Relaxed structures from a DFT study of Ti on Ta's site at the 1/2⟨111⟩ screw dislocation in Ta (Im-3m)

They can include metastable forms and reference structures, such as a clean host or a free molecule. Learned potentials proposed many of the starting structures, and made any amorphous part.

The defect in the dipole's cell (Ta404Ti), relaxed in PBEsol with the first 222 atoms held:
405
Lattice="20.1175 -20.9409 1.3583 20.1175 20.9409 -1.3583 0 0 8.5265" pbc="T T T"
Ta 20.804 17.443 -1.094
Ta 11.43 10.471 -0.601
Ta 15.443 8.143 -0.408
Ta 23.48 12.792 -0.355
Ta 19.458 5.823 -0.274
Ta 19.456 10.471 -0.34
Ta 19.46 15.12 -0.248
Ta 6.075 5.815 -0.018
Ta 15.485 -1.178 0.117
Ta 10.098 3.543 0.249
Ta 4.705 -1.177 0.336
Ta 10.095 8.146 0.263
Ta 11.452 -3.509 0.509
Ta 14.115 5.815 0.529
Ta 14.104 10.471 0.475
Ta 26.17 12.791 0.496
Ta 11.443 -8.153 0.598
Ta 18.118 8.146 0.607
Ta 22.138 10.472 0.596
Ta 18.118 12.797 0.62
Ta 8.746 1.156 0.714
Ta 4.737 3.485 0.741
Ta 22.138 15.115 0.682
Ta 18.129 3.491 0.756
Ta 7.401 -5.836 0.891
Ta 14.124 1.143 0.868
Ta 18.154 -1.172 1.024
Ta 8.749 5.826 1.104
Ta 18.168 -5.827 1.238
Ta 3.366 -3.504 1.169
Ta 7.351 -1.213 1.179
Ta 22.187 -12.796 1.279
Ta 18.167 -10.471 1.303
Ta 22.187 -8.145 1.292
Ta 14.141 -3.52 1.258
Ta 26.201 -10.47 1.424
Ta 14.135 -8.151 1.41
Ta 12.771 8.145 1.365
Ta 3.385 1.16 1.489
Ta 12.771 3.489 1.484
Ta 16.779 10.472 1.513
Ta 10.095 -5.832 1.634
Ta 10.096 -1.192 1.639
Ta 16.785 5.818 1.579
Ta 20.797 8.15 1.568
Ta 20.796 12.794 1.581
Ta 24.825 15.109 1.56
Ta 20.804 17.443 1.748
Ta 16.803 1.158 1.829
Ta 7.421 3.49 1.853
Ta 6.049 -3.521 2.023
Ta 20.845 -15.119 2.147
Ta 16.823 -3.507 2.117
Ta 12.84 -1.213 2.105
Ta 20.849 -10.471 2.239
Ta 20.847 -5.822 2.173
Ta 11.442 5.825 2.249
Ta 11.43 10.471 2.241
Ta 24.862 -12.799 2.291
Ta 16.826 -8.151 2.261
Ta 2.035 -1.172 2.281
Ta 12.789 -5.837 2.379
Ta 6.066 1.143 2.444
Ta 15.443 8.143 2.435
Ta 28.875 -10.47 2.5
Ta 19.456 10.471 2.502
Ta 23.48 12.792 2.488
Ta 11.444 1.152 2.59
Ta 15.453 3.483 2.594
Ta 19.458 5.823 2.568
Ta 19.46 15.12 2.594
Ta 8.746 -8.153 2.663
Ta 8.739 -3.509 2.764
Ta 6.075 5.815 2.825
Ta 19.502 -3.498 3.03
Ta 15.485 -1.178 2.959
Ta 23.519 -15.124 3.134
Ta 10.098 3.543 3.091
Ta 10.095 8.146 3.105
Ta 19.509 -12.793 3.16
Ta 23.526 -10.471 3.228
Ta 19.508 -8.149 3.173
Ta 15.482 -5.833 3.197
Ta 4.705 -1.177 3.178
Ta 14.104 10.471 3.317
Ta 26.17 12.791 3.339
Ta 27.534 -12.796 3.361
Ta 11.443 -8.153 3.44
Ta 11.452 -3.509 3.352
Ta 14.115 5.815 3.371
Ta 18.118 8.146 3.449
Ta 22.138 10.472 3.438
Ta 18.118 12.796 3.462
Ta 22.138 15.115 3.524
Ta 8.746 1.156 3.556
Ta 4.737 3.485 3.583
Ta 18.129 3.491 3.598
Ta 7.401 -5.836 3.733
Ta 14.124 1.143 3.71
Ta 22.175 -17.45 3.944
Ta 18.154 -1.172 3.866
Ta 8.749 5.826 3.946
Ta 3.366 -3.504 4.011
Ta 7.351 -1.213 4.021
Ta 22.187 -12.796 4.121
Ta 18.167 -10.471 4.145
Ta 22.187 -8.145 4.134
Ta 18.168 -5.827 4.08
Ta 14.141 -3.52 4.1
Ta 12.771 8.145 4.207
Ta 26.201 -10.47 4.266
Ta 14.135 -8.151 4.252
Ta 3.385 1.16 4.331
Ta 12.771 3.489 4.326
Ta 16.785 5.818 4.422
Ta 20.797 8.15 4.41
Ta 16.779 10.472 4.355
Ta 20.796 12.794 4.423
Ta 24.825 15.109 4.402
Ta 10.095 -5.832 4.476
Ta 10.096 -1.192 4.481
Ta 20.804 17.443 4.59
Ta 16.803 1.158 4.671
Ta 7.421 3.49 4.695
Ta 6.049 -3.521 4.865
Ta 12.84 -1.213 4.947
Ta 20.845 -15.119 4.989
Ta 20.846 -5.822 5.015
Ta 16.823 -3.507 4.959
Ta 24.862 -12.799 5.134
Ta 20.849 -10.471 5.081
Ta 16.826 -8.151 5.103
Ta 2.035 -1.172 5.123
Ta 11.441 5.825 5.091
Ta 11.43 10.471 5.083
Ta 12.789 -5.837 5.221
Ta 28.875 -10.47 5.342
Ta 6.066 1.143 5.286
Ta 15.443 8.143 5.277
Ta 19.456 10.471 5.344
Ta 23.48 12.792 5.33
Ta 11.444 1.152 5.432
Ta 15.453 3.483 5.436
Ta 19.458 5.823 5.41
Ta 19.46 15.12 5.436
Ta 8.746 -8.153 5.505
Ta 8.739 -3.509 5.606
Ta 6.075 5.815 5.667
Ta 15.485 -1.178 5.801
Ta 19.502 -3.498 5.872
Ta 10.098 3.543 5.934
Ta 10.094 8.146 5.947
Ta 23.519 -15.124 5.976
Ta 19.509 -12.793 6.002
Ta 19.508 -8.149 6.015
Ta 15.482 -5.833 6.039
Ta 4.705 -1.177 6.02
Ta 23.526 -10.471 6.07
Ta 27.534 -12.796 6.204
Ta 11.452 -3.509 6.194
Ta 14.115 5.815 6.213
Ta 14.104 10.471 6.159
Ta 26.17 12.791 6.181
Ta 11.443 -8.153 6.282
Ta 18.118 8.146 6.291
Ta 22.138 10.472 6.28
Ta 18.118 12.796 6.304
Ta 8.746 1.156 6.398
Ta 4.736 3.485 6.425
Ta 18.129 3.491 6.441
Ta 22.138 15.115 6.365
Ta 7.401 -5.836 6.575
Ta 14.124 1.143 6.553
Ta 18.154 -1.172 6.708
Ta 22.175 -17.45 6.786
Ta 8.749 5.826 6.788
Ta 18.168 -5.827 6.922
Ta 3.366 -3.504 6.854
Ta 14.141 -3.52 6.942
Ta 7.351 -1.213 6.863
Ta 22.187 -12.796 6.963
Ta 18.167 -10.471 6.987
Ta 22.187 -8.145 6.976
Ta 12.771 8.145 7.049
Ta 26.201 -10.47 7.108
Ta 14.135 -8.151 7.094
Ta 3.385 1.16 7.173
Ta 12.771 3.489 7.168
Ta 16.779 10.472 7.197
Ta 24.825 15.109 7.244
Ta 10.095 -5.832 7.318
Ta 10.096 -1.192 7.323
Ta 16.785 5.818 7.263
Ta 20.797 8.15 7.252
Ta 20.796 12.794 7.264
Ta 16.803 1.158 7.513
Ta 7.421 3.49 7.536
Ta 6.049 -3.521 7.707
Ta 20.845 -15.119 7.831
Ta 16.823 -3.507 7.802
Ta 12.839 -1.213 7.789
Ta 20.849 -10.471 7.924
Ta 16.826 -8.151 7.946
Ta 20.847 -5.822 7.858
Ta 11.442 5.825 7.933
Ta 24.862 -12.799 7.976
Ta 2.035 -1.172 7.965
Ta 12.789 -5.837 8.063
Ta 6.066 1.143 8.128
Ta 28.875 -10.47 8.185
Ta 8.746 -8.153 8.347
Ta 11.444 1.152 8.274
Ta 15.453 3.483 8.277
Ta 8.739 -3.509 8.448
Ta 19.502 -3.498 8.715
Ta 23.519 -15.124 8.819
Ta 19.508 -12.793 8.845
Ta 23.526 -10.471 8.913
Ta 19.508 -8.149 8.858
Ta 15.482 -5.833 8.882
Ta 27.534 -12.796 9.046
Ta 22.175 -17.45 9.629
Ta 27.517 10.47 -0.53
Ta 23.481 8.151 -0.361
Ta 15.443 12.8 -0.393
Ta 23.484 3.506 -0.212
Ta 19.477 1.164 -0.064
Ta 34.258 3.519 -0.135
Ta 19.475 19.778 -0.012
Ta 23.506 -1.158 0.076
Ti 30.207 1.202 0.267
Ta 30.21 5.825 0.266
Ta 27.541 -3.48 0.419
Ta 36.918 -1.159 0.403
Ta 27.535 -8.142 0.535
Ta 26.171 8.151 0.491
Ta 32.941 1.218 0.688
Ta 26.164 3.519 0.652
Ta 22.138 5.827 0.663
Ta 31.556 -5.822 0.795
Ta 18.129 17.452 0.794
Ta 22.153 1.171 0.881
Ta 26.187 -1.139 1.041
Ta 32.903 5.834 1.001
Ta 22.178 -3.49 1.145
Ta 18.167 -15.115 1.215
Ta 35.565 -3.482 1.154
Ta 31.548 -1.136 1.169
Ta 28.863 8.151 1.302
Ta 14.134 -12.791 1.4
Ta 26.193 -5.812 1.371
Ta 28.849 3.496 1.401
Ta 12.771 12.798 1.379
Ta 24.823 5.834 1.549
Ta 24.825 10.471 1.48
Ta 10.094 -10.471 1.629
Ta 30.212 -8.144 1.636
Ta 35.591 1.176 1.55
Ta 16.786 15.126 1.606
Ta 30.215 -3.534 1.652
Ta 20.804 3.499 1.713
Ta 24.82 1.178 1.793
Ta 20.828 -19.777 1.907
Ta 34.231 -5.813 1.916
Ta 20.83 -1.164 1.967
Ta 31.562 3.498 1.967
Ta 16.82 -17.438 2.081
Ta 31.558 8.15 2.077
Ta 24.856 -3.482 2.151
Ta 28.868 -1.149 2.162
Ta 16.824 -12.792 2.252
Ta 24.863 -8.142 2.307
Ta 34.229 -1.139 2.28
Ta 27.516 10.471 2.312
Ta 12.789 -10.471 2.429
Ta 27.515 5.836 2.369
Ta 15.443 12.8 2.449
Ta 28.866 -5.822 2.493
Ta 38.267 1.172 2.453
Ta 23.48 8.151 2.481
Ta 23.481 3.507 2.63
Ta 27.456 1.207 2.664
Ta 34.255 3.522 2.708
Ta 19.477 1.164 2.779
Ta 19.476 19.777 2.829
Ta 32.886 -3.488 2.886
Ta 23.504 -1.158 2.919
Ta 19.5 -17.443 2.991
Ta 30.199 1.195 3.105
Ta 30.207 5.827 3.107
Ta 15.479 -15.109 3.175
Ta 23.521 -5.817 3.163
Ta 36.917 -1.158 3.244
Ta 15.48 -10.471 3.261
Ta 27.537 -3.488 3.261
Ta 26.171 8.151 3.334
Ta 27.535 -8.143 3.377
Ta 32.947 1.214 3.531
Ta 26.162 3.522 3.496
Ta 22.137 5.828 3.505
Ta 31.557 -5.823 3.637
Ta 18.13 17.452 3.636
Ta 22.152 1.172 3.724
Ta 32.903 5.836 3.845
Ta 26.183 -1.144 3.886
Ta 22.178 -3.489 3.988
Ta 35.568 -3.483 3.996
Ta 31.556 -1.156 4.012
Ta 18.166 -15.115 4.057
Ta 28.864 8.152 4.145
Ta 14.134 -12.791 4.242
Ta 26.192 -5.814 4.213
Ta 28.851 3.507 4.244
Ta 12.77 12.798 4.221
Ta 24.825 10.471 4.323
Ta 35.598 1.177 4.391
Ta 24.824 5.833 4.391
Ta 16.786 15.125 4.448
Ta 10.094 -10.471 4.471
Ta 30.211 -8.145 4.478
Ta 30.209 -3.54 4.494
Ta 24.824 1.178 4.637
Ta 20.803 3.499 4.556
Ta 20.828 -19.777 4.748
Ta 34.231 -5.814 4.758
Ta 20.83 -1.164 4.81
Ta 31.569 3.505 4.81
Ta 16.822 -17.436 4.923
Ta 31.559 8.152 4.919
Ta 24.855 -3.481 4.994
Ta 28.865 -1.149 5.004
Ta 16.825 -12.791 5.094
Ta 24.862 -8.142 5.149
Ta 34.239 -1.145 5.124
Ta 27.519 5.837 5.21
Ta 27.517 10.471 5.154
Ta 12.789 -10.471 5.271
Ta 28.865 -5.823 5.335
Ta 38.271 1.171 5.294
Ta 23.48 8.151 5.323
Ta 15.443 12.8 5.291
Ta 27.476 1.214 5.507
Ta 23.483 3.507 5.472
Ta 34.26 3.522 5.547
Ta 19.477 1.164 5.621
Ta 32.884 -3.49 5.727
Ta 19.476 19.777 5.672
Ta 19.501 -17.442 5.833
Ta 23.506 -1.157 5.761
Ta 15.481 -15.108 6.018
Ta 23.521 -5.816 6.005
Ta 30.218 1.194 5.954
Ta 30.214 5.827 5.952
Ta 15.481 -10.471 6.103
Ta 27.535 -3.486 6.102
Ta 36.919 -1.16 6.086
Ta 27.534 -8.143 6.219
Ta 26.172 8.151 6.176
Ta 26.167 3.522 6.335
Ta 22.138 5.827 6.348
Ta 32.967 1.207 6.374
Ta 31.555 -5.823 6.48
Ta 18.129 17.451 6.479
Ta 22.156 1.172 6.565
Ta 26.193 -1.139 6.73
Ta 32.907 5.834 6.686
Ta 22.178 -3.489 6.83
Ta 35.567 -3.484 6.839
Ta 18.167 -15.114 6.899
Ta 31.555 -1.157 6.854
Ta 28.865 8.151 6.987
Ta 14.134 -12.791 7.084
Ta 26.192 -5.812 7.055
Ta 28.858 3.5 7.087
Ta 12.771 12.798 7.063
Ta 35.602 1.176 7.236
Ta 24.825 5.833 7.233
Ta 24.825 10.471 7.165
Ta 10.095 -10.471 7.313
Ta 30.211 -8.144 7.32
Ta 30.202 -3.535 7.335
Ta 16.785 15.125 7.29
Ta 20.805 3.498 7.398
Ta 24.83 1.178 7.478
Ta 20.829 -19.777 7.591
Ta 34.229 -5.813 7.6
Ta 20.831 -1.163 7.651
Ta 31.57 3.494 7.654
Ta 16.823 -17.436 7.765
Ta 24.858 -3.48 7.836
Ta 28.873 -1.13 7.847
Ta 31.559 8.151 7.761
Ta 16.825 -12.791 7.936
Ta 24.863 -8.142 7.991
Ta 34.235 -1.14 7.969
Ta 12.789 -10.471 8.113
Ta 38.27 1.171 8.137
Ta 27.519 5.834 8.054
Ta 28.865 -5.821 8.178
Ta 27.479 1.218 8.35
Ta 32.88 -3.483 8.568
Ta 19.501 -17.443 8.675
Ta 23.522 -5.816 8.848
Ta 15.481 -15.108 8.86
Ta 15.481 -10.471 8.945

The defect in the dipole's cell (Ta404Ti), relaxed in PBEsol with the first 222 atoms held:
405
Lattice="20.1175 -20.9409 1.3583 20.1175 20.9409 -1.3583 0 0 8.5265" pbc="T T T"
Ta 11.43 10.471 -0.601
Ta 15.443 8.143 -0.408
Ta 23.479 8.151 -0.363
Ta 23.48 12.792 -0.355
Ta 19.458 5.823 -0.274
Ta 19.456 10.471 -0.34
Ta 19.476 1.164 -0.065
Ta 6.075 5.815 -0.018
Ta 15.485 -1.178 0.117
Ta 10.098 3.543 0.249
Ta 4.705 -1.177 0.336
Ta 10.095 8.146 0.263
Ta 11.452 -3.509 0.509
Ta 14.115 5.815 0.529
Ta 14.104 10.471 0.475
Ta 26.17 12.791 0.496
Ta 11.443 -8.153 0.598
Ta 18.118 8.146 0.607
Ta 22.138 10.472 0.596
Ta 8.746 1.156 0.714
Ta 4.737 3.485 0.741
Ta 22.137 5.828 0.661
Ta 22.138 15.115 0.682
Ta 18.129 3.491 0.756
Ta 7.401 -5.836 0.891
Ta 14.124 1.143 0.868
Ta 18.154 -1.172 1.024
Ta 22.176 -3.49 1.143
Ta 8.749 5.826 1.104
Ta 18.168 -5.827 1.238
Ta 3.366 -3.504 1.169
Ta 7.351 -1.213 1.179
Ta 22.187 -12.796 1.279
Ta 22.187 -8.145 1.292
Ta 14.141 -3.52 1.258
Ta 26.201 -10.47 1.424
Ta 14.135 -8.151 1.41
Ta 12.771 8.145 1.365
Ta 12.771 3.489 1.484
Ta 16.779 10.472 1.513
Ta 24.824 10.471 1.48
Ta 10.095 -5.832 1.634
Ta 10.096 -1.192 1.639
Ta 16.785 5.818 1.579
Ta 20.797 8.15 1.568
Ta 20.796 12.794 1.581
Ta 24.825 15.109 1.56
Ta 20.803 3.499 1.711
Ta 16.803 1.158 1.829
Ta 7.421 3.49 1.853
Ta 6.049 -3.521 2.023
Ta 20.829 -1.164 1.964
Ta 16.823 -3.507 2.117
Ta 12.84 -1.213 2.105
Ta 20.849 -10.471 2.239
Ta 20.847 -5.822 2.173
Ta 11.442 5.825 2.249
Ta 11.43 10.471 2.241
Ta 24.862 -12.799 2.291
Ta 16.826 -8.151 2.261
Ta 24.862 -8.143 2.306
Ta 12.789 -5.837 2.379
Ta 6.066 1.143 2.444
Ta 15.443 8.143 2.435
Ta 28.875 -10.47 2.5
Ta 23.479 8.151 2.48
Ta 19.456 10.471 2.502
Ta 23.48 12.792 2.488
Ta 11.444 1.152 2.59
Ta 15.453 3.483 2.594
Ta 19.458 5.823 2.568
Ta 8.746 -8.153 2.663
Ta 8.739 -3.509 2.764
Ta 19.476 1.164 2.777
Ta 6.075 5.815 2.825
Ta 19.502 -3.498 3.03
Ta 15.485 -1.178 2.959
Ta 23.519 -15.124 3.134
Ta 10.098 3.543 3.091
Ta 10.095 8.146 3.105
Ta 23.526 -10.471 3.228
Ta 19.508 -8.149 3.173
Ta 15.482 -5.833 3.197
Ta 23.52 -5.817 3.162
Ta 4.705 -1.177 3.178
Ta 14.104 10.471 3.317
Ta 26.17 12.791 3.339
Ta 27.534 -12.796 3.361
Ta 11.443 -8.153 3.44
Ta 11.452 -3.509 3.352
Ta 14.115 5.815 3.371
Ta 18.118 8.146 3.449
Ta 22.138 10.472 3.438
Ta 22.137 5.828 3.503
Ta 22.138 15.115 3.524
Ta 8.746 1.156 3.556
Ta 4.737 3.485 3.583
Ta 18.129 3.491 3.598
Ta 7.401 -5.836 3.733
Ta 14.124 1.143 3.71
Ta 18.154 -1.172 3.866
Ta 8.749 5.826 3.946
Ta 3.366 -3.504 4.011
Ta 22.176 -3.49 3.985
Ta 7.351 -1.213 4.021
Ta 22.187 -12.796 4.121
Ta 22.187 -8.145 4.134
Ta 18.168 -5.827 4.08
Ta 14.141 -3.52 4.1
Ta 12.771 8.145 4.207
Ta 26.201 -10.47 4.266
Ta 14.135 -8.151 4.252
Ta 12.771 3.489 4.326
Ta 24.824 10.471 4.322
Ta 16.785 5.818 4.422
Ta 20.797 8.15 4.41
Ta 16.779 10.472 4.355
Ta 20.796 12.794 4.423
Ta 24.825 15.109 4.402
Ta 10.095 -5.832 4.476
Ta 10.096 -1.192 4.481
Ta 20.803 3.499 4.553
Ta 16.803 1.158 4.671
Ta 7.421 3.49 4.695
Ta 20.829 -1.164 4.806
Ta 6.049 -3.521 4.865
Ta 12.84 -1.213 4.947
Ta 20.846 -5.822 5.015
Ta 16.823 -3.507 4.959
Ta 24.862 -12.799 5.134
Ta 20.849 -10.471 5.081
Ta 16.826 -8.151 5.103
Ta 24.862 -8.143 5.149
Ta 11.441 5.825 5.091
Ta 11.43 10.471 5.083
Ta 12.789 -5.837 5.221
Ta 28.875 -10.47 5.342
Ta 6.066 1.143 5.286
Ta 15.443 8.143 5.277
Ta 23.479 8.151 5.322
Ta 19.456 10.471 5.344
Ta 23.48 12.792 5.33
Ta 11.444 1.152 5.432
Ta 15.453 3.483 5.436
Ta 19.458 5.823 5.41
Ta 8.746 -8.153 5.505
Ta 8.739 -3.509 5.606
Ta 19.476 1.164 5.619
Ta 6.075 5.815 5.667
Ta 15.485 -1.178 5.801
Ta 19.502 -3.498 5.872
Ta 10.098 3.543 5.934
Ta 10.094 8.146 5.947
Ta 23.519 -15.124 5.976
Ta 19.508 -8.149 6.015
Ta 15.482 -5.833 6.039
Ta 23.52 -5.817 6.004
Ta 4.705 -1.177 6.02
Ta 23.526 -10.471 6.07
Ta 27.534 -12.796 6.204
Ta 11.452 -3.509 6.194
Ta 14.115 5.815 6.213
Ta 14.104 10.471 6.159
Ta 26.17 12.791 6.181
Ta 11.443 -8.153 6.282
Ta 22.137 5.828 6.345
Ta 18.118 8.146 6.291
Ta 22.138 10.472 6.28
Ta 8.746 1.156 6.398
Ta 4.736 3.485 6.425
Ta 18.129 3.491 6.441
Ta 22.138 15.115 6.365
Ta 7.401 -5.836 6.575
Ta 14.124 1.143 6.553
Ta 18.154 -1.172 6.708
Ta 22.176 -3.49 6.827
Ta 8.749 5.826 6.788
Ta 18.168 -5.827 6.922
Ta 3.366 -3.504 6.854
Ta 14.141 -3.52 6.942
Ta 7.351 -1.213 6.863
Ta 22.187 -12.796 6.963
Ta 22.187 -8.145 6.976
Ta 12.771 8.145 7.049
Ta 26.201 -10.47 7.108
Ta 14.135 -8.151 7.094
Ta 12.771 3.489 7.168
Ta 16.779 10.472 7.197
Ta 24.824 10.471 7.163
Ta 24.825 15.109 7.244
Ta 10.095 -5.832 7.318
Ta 10.096 -1.192 7.323
Ta 16.785 5.818 7.263
Ta 20.797 8.15 7.252
Ta 20.796 12.794 7.264
Ta 20.803 3.499 7.395
Ta 16.803 1.158 7.513
Ta 7.421 3.49 7.536
Ta 20.829 -1.164 7.649
Ta 6.049 -3.521 7.707
Ta 16.823 -3.507 7.802
Ta 12.839 -1.213 7.789
Ta 20.849 -10.471 7.924
Ta 16.826 -8.151 7.946
Ta 20.847 -5.822 7.858
Ta 11.442 5.825 7.933
Ta 24.862 -12.799 7.976
Ta 24.862 -8.143 7.991
Ta 12.789 -5.837 8.063
Ta 6.066 1.143 8.128
Ta 28.875 -10.47 8.185
Ta 8.746 -8.153 8.347
Ta 11.444 1.152 8.274
Ta 15.453 3.483 8.277
Ta 8.739 -3.509 8.448
Ta 19.502 -3.498 8.715
Ta 23.519 -15.124 8.819
Ta 23.52 -5.817 8.846
Ta 23.526 -10.471 8.913
Ta 19.508 -8.149 8.858
Ta 15.482 -5.833 8.882
Ta 27.534 -12.796 9.046
Ta 20.804 17.443 -1.096
Ta 27.517 10.471 -0.53
Ta 15.443 12.8 -0.395
Ta 19.459 15.121 -0.251
Ta 23.483 3.508 -0.217
Ta 34.266 3.519 -0.123
Ta 19.475 19.777 -0.013
Ta 30.213 1.191 0.319
Ta 30.215 5.825 0.276
Ta 27.538 -3.486 0.415
Ta 36.917 -1.154 0.404
Ta 27.535 -8.143 0.534
Ta 26.171 8.151 0.49
Ta 26.169 3.52 0.644
Ta 18.118 12.797 0.619
Ti 32.975 1.227 0.718
Ta 31.558 -5.822 0.791
Ta 18.127 17.454 0.792
Ta 22.153 1.172 0.875
Ta 26.186 -1.14 1.03
Ta 32.906 5.831 1.013
Ta 35.564 -3.476 1.146
Ta 31.56 -1.15 1.131
Ta 18.166 -15.115 1.218
Ta 18.167 -10.472 1.304
Ta 28.864 8.153 1.304
Ta 14.134 -12.791 1.406
Ta 26.193 -5.813 1.369
Ta 28.854 3.511 1.408
Ta 12.771 12.798 1.377
Ta 3.385 1.16 1.488
Ta 24.824 5.833 1.545
Ta 10.094 -10.471 1.631
Ta 30.212 -8.144 1.634
Ta 30.215 -3.532 1.648
Ta 35.603 1.187 1.562
Ta 16.785 15.128 1.603
Ta 20.804 17.443 1.746
Ta 24.823 1.18 1.784
Ta 20.829 -19.778 1.907
Ta 34.232 -5.812 1.911
Ta 31.564 3.497 2
Ta 16.823 -17.435 2.088
Ta 20.846 -15.12 2.147
Ta 24.854 -3.483 2.147
Ta 31.559 8.151 2.082
Ta 28.87 -1.149 2.15
Ta 16.824 -12.792 2.255
Ta 2.034 -1.171 2.28
Ta 34.223 -1.12 2.27
Ta 27.517 10.471 2.312
Ta 12.789 -10.471 2.431
Ta 27.518 5.838 2.367
Ta 15.443 12.8 2.447
Ta 28.867 -5.822 2.488
Ta 38.268 1.172 2.457
Ta 27.466 1.212 2.636
Ta 23.482 3.508 2.625
Ta 19.459 15.121 2.592
Ta 34.255 3.517 2.716
Ta 19.475 19.777 2.83
Ta 32.89 -3.489 2.871
Ta 23.504 -1.157 2.912
Ta 19.5 -17.442 2.993
Ta 30.211 5.832 3.119
Ta 15.479 -15.11 3.183
Ta 19.509 -12.793 3.161
Ta 36.912 -1.154 3.243
Ta 30.184 1.196 3.162
Ta 15.48 -10.471 3.263
Ta 27.538 -3.488 3.256
Ta 26.171 8.151 3.333
Ta 27.535 -8.143 3.376
Ta 26.165 3.522 3.487
Ta 18.118 12.797 3.461
Ta 31.558 -5.824 3.633
Ta 32.949 1.219 3.558
Ta 18.128 17.453 3.634
Ta 22.152 1.173 3.717
Ta 22.175 -17.451 3.944
Ta 26.184 -1.142 3.873
Ta 32.903 5.832 3.856
Ta 35.568 -3.481 3.989
Ta 31.555 -1.166 3.972
Ta 18.166 -15.115 4.06
Ta 18.167 -10.472 4.146
Ta 28.864 8.154 4.146
Ta 14.134 -12.791 4.248
Ta 26.192 -5.814 4.211
Ta 12.771 12.796 4.219
Ta 3.385 1.16 4.33
Ta 28.851 3.515 4.251
Ta 35.594 1.18 4.402
Ta 24.823 5.834 4.388
Ta 16.786 15.126 4.446
Ta 10.094 -10.47 4.472
Ta 30.212 -8.145 4.476
Ta 30.21 -3.54 4.489
Ta 24.822 1.18 4.628
Ta 20.804 17.443 4.588
Ta 20.827 -19.777 4.749
Ta 34.232 -5.813 4.753
Ta 31.565 3.502 4.843
Ta 16.819 -17.437 4.931
Ta 31.559 8.151 4.925
Ta 20.845 -15.12 4.99
Ta 24.853 -3.483 4.989
Ta 28.864 -1.151 4.994
Ta 16.823 -12.793 5.097
Ta 2.034 -1.172 5.122
Ta 34.233 -1.141 5.115
Ta 27.519 5.838 5.209
Ta 27.517 10.471 5.154
Ta 12.789 -10.471 5.274
Ta 28.866 -5.823 5.33
Ta 38.269 1.171 5.298
Ta 15.443 12.8 5.289
Ta 19.459 15.12 5.434
Ta 27.469 1.212 5.479
Ta 23.482 3.508 5.467
Ta 34.255 3.515 5.563
Ta 32.888 -3.493 5.712
Ta 19.475 19.777 5.672
Ta 19.499 -17.443 5.835
Ta 23.503 -1.157 5.755
Ta 15.478 -15.109 6.027
Ta 19.508 -12.794 6.004
Ta 30.197 1.194 6.004
Ta 30.212 5.831 5.96
Ta 15.48 -10.471 6.105
Ta 27.535 -3.487 6.098
Ta 36.916 -1.158 6.088
Ta 27.535 -8.143 6.218
Ta 26.171 8.151 6.175
Ta 26.167 3.521 6.328
Ta 18.118 12.797 6.303
Ta 32.955 1.206 6.405
Ta 31.557 -5.825 6.475
Ta 18.128 17.453 6.477
Ta 22.153 1.173 6.56
Ta 26.184 -1.14 6.715
Ta 32.904 5.827 6.701
Ta 22.175 -17.45 6.786
Ta 35.568 -3.483 6.83
Ta 31.55 -1.178 6.815
Ta 18.165 -15.116 6.902
Ta 18.167 -10.472 6.988
Ta 28.865 8.152 6.989
Ta 14.134 -12.791 7.089
Ta 26.192 -5.814 7.053
Ta 28.857 3.515 7.092
Ta 12.771 12.797 7.061
Ta 3.385 1.16 7.173
Ta 24.824 5.833 7.23
Ta 10.095 -10.471 7.315
Ta 30.212 -8.145 7.319
Ta 30.206 -3.543 7.332
Ta 35.595 1.179 7.25
Ta 16.786 15.127 7.287
Ta 24.825 1.181 7.47
Ta 20.827 -19.778 7.591
Ta 34.232 -5.814 7.595
Ta 31.577 3.483 7.689
Ta 16.82 -17.438 7.771
Ta 20.845 -15.12 7.831
Ta 24.853 -3.482 7.832
Ta 28.868 -1.145 7.837
Ta 31.56 8.15 7.767
Ta 16.823 -12.793 7.939
Ta 2.034 -1.172 7.964
Ta 34.228 -1.139 7.958
Ta 12.789 -10.471 8.115
Ta 38.268 1.171 8.142
Ta 27.52 5.837 8.052
Ta 28.865 -5.823 8.174
Ta 27.479 1.213 8.32
Ta 32.886 -3.489 8.555
Ta 23.504 -1.157 8.596
Ta 19.5 -17.443 8.678
Ta 19.508 -12.793 8.846
Ta 15.479 -15.11 8.867
Ta 15.481 -10.472 8.947
Ta 22.175 -17.451 9.628
